Relaxed crystal structures

Li2HfVO4 (I-4m2), relaxed in r2SCAN+U:
{"group": "I-4m2", "cell": {"a": 4.224, "c": 8.66}, "sites": [["V", "2a", 0, 0, 0], ["Hf", "2c", 0, 0.5, 0.25], ["Li", "2b", 0, 0, 0.5], ["Li", "2d", 0, 0.5, 0.75], ["O", "4e", 0, 0, 0.248], ["O", "4f", 0, 0.5, 0.0094]]}

MgAl8V3O16 (P1), relaxed in r2SCAN+U:
{"group": "P1", "cell": {"a": 5.803, "b": 5.741, "c": 8.041, "alpha": 90.99, "beta": 89.64, "gamma": 89.9}, "sites": [["V", "1a", 0, 0.239, 0], ["V", "1a", 0.2385, -0.0028, 0.7621], ["V", "1a", -0.0001, 0.7526, 0.5168], ["Mg", "1a", 0.2482, 0.2483, 0.3826], ["Al", "1a", 0.7455, 0.0018, 0.2569], ["Al", "1a", 0.4994, 0.2434, 0.0095], ["Al", "1a", 0.7475, 0.4915, 0.2563], ["Al", "1a", 0.4946, 0.7486, 0.5126], ["Al", "1a", 0.2469, 0.4979, 0.7586], ["Al", "1a", 0.7368, 0.2568, 0.6259], ["Al", "1a", 0.7409, 0.736, 0.8895], ["Al", "1a", 0.2528, 0.7455, 0.1375], ["O", "1a", 0.9585, 0.2459, 0.2584], ["O", "1a", 0.7258, 0.9949, 0.496], ["O", "1a", 0.0055, 0.7236, 0.7793], ["O", "1a", 0.2731, 0.0054, 0.0238], ["O", "1a", 0.9746, 0.7448, 0.2476], ["O", "1a", 0.7289, -0.0033, 0.0162], ["O", "1a", 0.0004, 0.2698, 0.7387], ["O", "1a", 0.2742, 0.9724, 0.5084], ["O", "1a", 0.5274, 0.2493, 0.2398], ["O", "1a", 0.7254, 0.5079, 0.4929], ["O", "1a", 0.4983, 0.7339, 0.7528], ["O", "1a", 0.2683, 0.4893, 1.0013], ["O", "1a", 0.5161, 0.7423, 0.2669], ["O", "1a", 0.7293, 0.4862, 0.0196], ["O", "1a", 0.4942, 0.2623, 0.7721], ["O", "1a", 0.2706, 0.5188, 0.5307]]}

Li2Al2VO5 (C2/m), relaxed in r2SCAN+U:
{"group": "C2/m", "cell": {"a": 4.965, "b": 14.301, "c": 5.13, "beta": 111.28}, "sites": [["V", "2b", 0, 0.5, 0], ["V", "2c", 0, 0, 0.5], ["Al", "4g", 0, 0.103, 0], ["Al", "4g", 0, 0.2984, 0], ["Li", "4h", 0, 0.2049, 0.5], ["Li", "4h", 0, 0.3957, 0.5], ["O", "4i", 0.2211, 0, 0.2232], ["O", "8j", 0.2491, 0.1995, 0.2118], ["O", "8j", 0.2615, 0.3904, 0.2224]]}

Li2Al2VO5 (P-1), relaxed in r2SCAN+U:
{"group": "P-1", "cell": {"a": 4.945, "b": 5.741, "c": 6.559, "alpha": 75.96, "beta": 97.76, "gamma": 73.74}, "sites": [["V", "1a", 0, 0, 0], ["V", "1c", 0, 0.5, 0], ["Al", "2i", 0.2026, 0.6015, 0.4052], ["Al", "2i", 0.4029, 0.1963, 0.7957], ["Li", "2i", 0.6046, 0.2901, 0.2109], ["Li", "2i", 0.7997, 0.9087, 0.5893], ["O", "2i", 0.3335, 0.14, 0.0841], ["O", "2i", 0.5039, 0.7309, 0.4813], ["O", "2i", 0.6843, 0.3561, 0.8635], ["O", "2i", 0.9023, 0.9172, 0.3059], ["O", "2i", 0.1013, 0.529, 0.6859]]}

Li2Al2VO5 (P-1), relaxed in r2SCAN:
{"group": "P-1", "cell": {"a": 4.942, "b": 5.715, "c": 6.555, "alpha": 76.04, "beta": 97.8, "gamma": 73.8}, "sites": [["V", "1a", 0, 0, 0], ["V", "1c", 0, 0.5, 0], ["Al", "2i", 0.2028, 0.6015, 0.4049], ["Al", "2i", 0.4025, 0.1963, 0.7959], ["Li", "2i", 0.6061, 0.2902, 0.21], ["Li", "2i", 0.8001, 0.908, 0.5902], ["O", "2i", 0.3333, 0.1403, 0.084], ["O", "2i", 0.5042, 0.7314, 0.4811], ["O", "2i", 0.6843, 0.3562, 0.8637], ["O", "2i", 0.9028, 0.9179, 0.3052], ["O", "2i", 0.101, 0.5296, 0.6862]]}

Li2Al2VO5 (P2/c), relaxed in r2SCAN+U:
{"group": "P2/c", "cell": {"a": 5.145, "b": 14.312, "c": 4.929, "beta": 111.53}, "sites": [["V", "2e", 0, 0.9488, 0.25], ["V", "2f", 0.5, 0.0538, 0.25], ["Al", "2e", 0, 0.1595, 0.25], ["Al", "2e", 0, 0.3543, 0.25], ["Al", "2e", 0, 0.5486, 0.25], ["Al", "2e", 0, 0.7435, 0.25], ["Li", "2f", 0.5, 0.8368, 0.25], ["Li", "2f", 0.5, 0.6449, 0.25], ["Li", "2f", 0.5, 0.452, 0.25], ["Li", "2f", 0.5, 0.2607, 0.25], ["O", "4g", 0.2394, 0.937, 0.9869], ["O", "4g", 0.2198, 0.163, 0.0108], ["O", "4g", 0.2128, 0.3548, 0.9962], ["O", "4g", 0.2129, 0.5486, 0.9957], ["O", "4g", 0.2116, 0.7429, 0.9992]]}

Li2Al2VO5 (C2/m), relaxed in r2SCAN+U:
{"group": "C2/m", "cell": {"a": 4.925, "b": 42.967, "c": 5.157, "beta": 111.41}, "sites": [["V", "2a", 0, 0, 0], ["V", "2d", 0, 0.5, 0.5], ["V", "4g", 0, 0.4638, 0], ["V", "4h", 0, 0.0378, 0.5], ["Al", "4g", 0, 0.0717, 0], ["Al", "4g", 0, 0.1368, 0], ["Al", "4g", 0, 0.2015, 0], ["Al", "4g", 0, 0.2661, 0], ["Al", "4g", 0, 0.3308, 0], ["Al", "4g", 0, 0.3956, 0], ["Li", "4h", 0, 0.4269, 0.5], ["Li", "4h", 0, 0.3629, 0.5], ["Li", "4h", 0, 0.2984, 0.5], ["Li", "4h", 0, 0.2339, 0.5], ["Li", "4h", 0, 0.1695, 0.5], ["Li", "4h", 0, 0.1059, 0.5], ["O", "4i", 0.7541, 0, 0.2551], ["O", "8j", 0.76, 0.0734, 0.2185], ["O", "8j", 0.746, 0.137, 0.2121], ["O", "8j", 0.7455, 0.2016, 0.2122], ["O", "8j", 0.7455, 0.2662, 0.2124], ["O", "8j", 0.7455, 0.3308, 0.2127], ["O", "8j", 0.7488, 0.3957, 0.2117], ["O", "8j", 0.7355, 0.461, 0.2372]]}
